Relaxed structures from a DFT study of these cases:
- the reaction Mg(OCH3)* + CH3OH(g) → Mg(OCH3)2* + H* (on O) at a top Mg atom (originally bonded to 5 O) on bare MgO(100)
- the reaction Mg(OCH3)2* + 2 H* (on O) → Mg vacancy holding 2 H + Mg(OCH3)2(g) at a top Mg atom (originally bonded to 5 O) on bare MgO(100)
- the reaction Mg* + 2 CH3OH(g) → Mg vacancy holding 2 H + Mg(OCH3)2(g) at a top Mg atom (originally bonded to 5 O) on bare MgO(100)
- the etch reaction MgO(s) + 2 CH3OH(g) → Mg(OCH3)2(g) + H2O(g) of bulk MgO (Fm-3m)
- a top Mg atom (originally bonded to 5 O) carrying 1 OCH3 (the surface has 1 H on its O atoms) on bare MgO(100)
- a top Mg atom (originally bonded to 5 O) carrying 2 OCH3 (the surface has 2 H on its O atoms) on bare MgO(100)

They can include metastable forms and reference structures, such as a clean host or a free molecule. Learned potentials proposed many of the starting structures, and made any amorphous part.

A slab (C2H8Mg48O50), relaxed in r2SCAN+rVV10 with the first 32 atoms held:
108
Lattice="11.8655 0 0 0 11.8655 0 0 0 25" pbc="T T F"
O 1.464 1.476 6
O 4.431 1.476 6
O 7.397 1.476 6
O 10.364 1.476 6
Mg 2.948 2.96 6.04
Mg 5.915 2.96 6.04
Mg 8.881 2.96 6.04
Mg 11.847 2.96 6.04
O 1.464 4.442 6
O 4.431 4.442 6
O 7.397 4.442 6
O 10.364 4.442 6
Mg 2.948 5.926 6.04
Mg 5.915 5.926 6.04
Mg 8.881 5.926 6.04
Mg 11.847 5.926 6.04
O 1.464 7.408 6
O 4.431 7.408 6
O 7.397 7.408 6
O 10.364 7.408 6
Mg 2.948 8.892 6.04
Mg 5.915 8.892 6.04
Mg 8.881 8.892 6.04
Mg 11.847 8.892 6.04
O 1.464 10.375 6
O 4.431 10.375 6
O 7.397 10.375 6
O 10.364 10.375 6
Mg 2.948 11.859 6.04
Mg 5.915 11.859 6.04
Mg 8.881 11.859 6.04
Mg 11.847 11.859 6.04
O 8.875 0.001 8.137
Mg 1.478 1.476 8.118
Mg 7.352 1.51 8.116
Mg 10.371 1.464 8.105
O 5.933 2.959 8.056
O 11.829 2.96 8.109
Mg 1.474 4.447 8.114
Mg 7.351 4.406 8.115
Mg 10.369 4.455 8.105
O 2.948 5.929 8.125
O 5.929 5.921 8.14
O 8.872 5.916 8.137
O 11.837 5.937 8.109
Mg 1.471 7.408 8.115
Mg 4.421 7.403 8.111
Mg 7.397 7.406 8.115
Mg 10.373 7.417 8.106
O 2.945 8.892 8.113
O 5.919 8.89 8.115
O 8.886 8.891 8.119
O 11.849 8.893 8.116
Mg 1.472 10.378 8.115
Mg 4.423 10.379 8.111
Mg 7.399 10.376 8.114
Mg 10.376 10.368 8.107
O 11.841 11.85 8.112
O 2.95 11.856 8.126
O 5.933 11.859 8.138
Mg 4.458 1.528 8.193
O 2.936 2.96 8.164
O 8.868 2.959 8.151
Mg 4.455 4.389 8.189
O 1.412 1.459 10.211
O 10.376 1.468 10.235
Mg 9.001 2.957 10.166
Mg 11.836 2.963 10.18
O 1.4 4.472 10.199
O 10.37 4.452 10.235
Mg 2.93 5.933 10.216
Mg 11.859 5.935 10.189
Mg 5.866 5.981 10.182
Mg 8.948 6.002 10.196
O 1.464 7.417 10.238
O 4.427 7.431 10.23
O 7.403 7.417 10.24
O 10.379 7.425 10.238
Mg 2.951 8.892 10.195
Mg 5.912 8.889 10.191
Mg 8.88 8.891 10.193
Mg 11.864 8.893 10.198
O 4.431 10.346 10.23
O 1.467 10.372 10.237
O 7.406 10.364 10.24
O 10.382 10.359 10.239
Mg 5.874 11.794 10.18
Mg 8.954 11.781 10.196
Mg 0 11.854 10.192
Mg 2.938 11.853 10.213
O 4.44 1.375 10.275
O 7.532 1.357 10.328
Mg 2.742 2.979 10.337
O 4.418 4.526 10.276
O 7.523 4.56 10.335
H 7.228 1.825 11.155
H 7.229 4.088 11.162
Mg 5.028 2.958 11.323
O 6.746 2.947 12.217
O 3.331 2.98 12.287
H 3.173 0.977 12.865
H 1.768 1.991 13.221
C 2.867 2.004 13.16
C 6.993 2.929 13.605
H 8.07 2.954 13.815
H 6.586 2.025 14.073
H 6.536 3.791 14.106
H 3.245 2.155 14.182

A slab (C2H8Mg48O50), relaxed in r2SCAN+rVV10 with the first 32 atoms held:
108
Lattice="11.8655 0 0 0 11.8655 0 0 0 25" pbc="T T F"
O 1.464 1.476 6
O 4.431 1.476 6
O 7.397 1.476 6
O 10.364 1.476 6
Mg 2.948 2.96 6.04
Mg 5.915 2.96 6.04
Mg 8.881 2.96 6.04
Mg 11.847 2.96 6.04
O 1.464 4.442 6
O 4.431 4.442 6
O 7.397 4.442 6
O 10.364 4.442 6
Mg 2.948 5.926 6.04
Mg 5.915 5.926 6.04
Mg 8.881 5.926 6.04
Mg 11.847 5.926 6.04
O 1.464 7.408 6
O 4.431 7.408 6
O 7.397 7.408 6
O 10.364 7.408 6
Mg 2.948 8.892 6.04
Mg 5.915 8.892 6.04
Mg 8.881 8.892 6.04
Mg 11.847 8.892 6.04
O 1.464 10.375 6
O 4.431 10.375 6
O 7.397 10.375 6
O 10.364 10.375 6
Mg 2.948 11.859 6.04
Mg 5.915 11.859 6.04
Mg 8.881 11.859 6.04
Mg 11.847 11.859 6.04
O 8.874 0 8.126
Mg 1.468 1.471 8.126
Mg 4.45 1.497 8.148
Mg 10.353 1.473 8.12
O 5.907 2.975 8.087
O 11.845 2.957 8.125
Mg 1.481 4.427 8.138
Mg 4.457 4.402 8.132
Mg 7.37 4.414 8.131
Mg 10.362 4.442 8.124
O 2.964 5.918 8.132
O 5.92 5.926 8.14
O 8.886 5.933 8.124
O 11.854 5.927 8.121
Mg 1.461 7.412 8.107
Mg 4.431 7.413 8.107
Mg 7.413 7.42 8.104
Mg 10.376 7.418 8.106
O 2.943 8.884 8.11
O 5.919 8.887 8.108
O 8.889 8.897 8.112
O 11.847 8.894 8.114
Mg 1.459 10.376 8.11
Mg 4.424 10.374 8.099
Mg 7.404 10.382 8.1
Mg 10.362 10.384 8.116
O 2.934 11.846 8.11
O 5.917 11.841 8.103
O 11.839 11.856 8.118
Mg 7.351 1.51 8.159
O 2.956 2.961 8.178
O 8.869 2.968 8.152
Mg 5.908 11.785 10.145
O 4.411 1.334 10.194
O 1.42 1.438 10.248
O 10.349 1.473 10.242
Mg 8.895 2.922 10.232
Mg 11.831 2.957 10.202
O 1.48 4.448 10.246
O 10.379 4.449 10.246
Mg 11.863 5.921 10.2
Mg 2.904 5.99 10.179
Mg 8.967 6 10.186
Mg 5.96 6.057 10.176
O 1.463 7.419 10.232
O 4.433 7.437 10.23
O 10.389 7.43 10.235
O 7.422 7.455 10.232
Mg 2.95 8.898 10.188
Mg 5.916 8.912 10.184
Mg 8.886 8.919 10.191
Mg 11.851 8.899 10.195
O 4.427 10.34 10.217
O 1.459 10.361 10.233
O 7.397 10.37 10.222
O 10.36 10.379 10.24
Mg 2.936 11.809 10.185
Mg 8.863 11.859 10.207
Mg 11.831 11.851 10.202
O 7.362 1.451 10.279
O 4.509 4.626 10.321
O 7.511 4.608 10.263
Mg 2.852 2.84 10.365
Mg 5.728 2.594 10.951
H 7.255 4.186 11.218
H 4.289 4.299 11.261
O 3.877 3.137 12.099
O 6.869 3.469 12.305
C 6.617 4.391 13.328
H 5.59 4.787 13.297
H 7.306 5.25 13.271
C 3.523 2.856 13.422
H 3.02 1.881 13.501
H 2.835 3.609 13.833
H 4.402 2.822 14.079
H 6.758 3.936 14.316
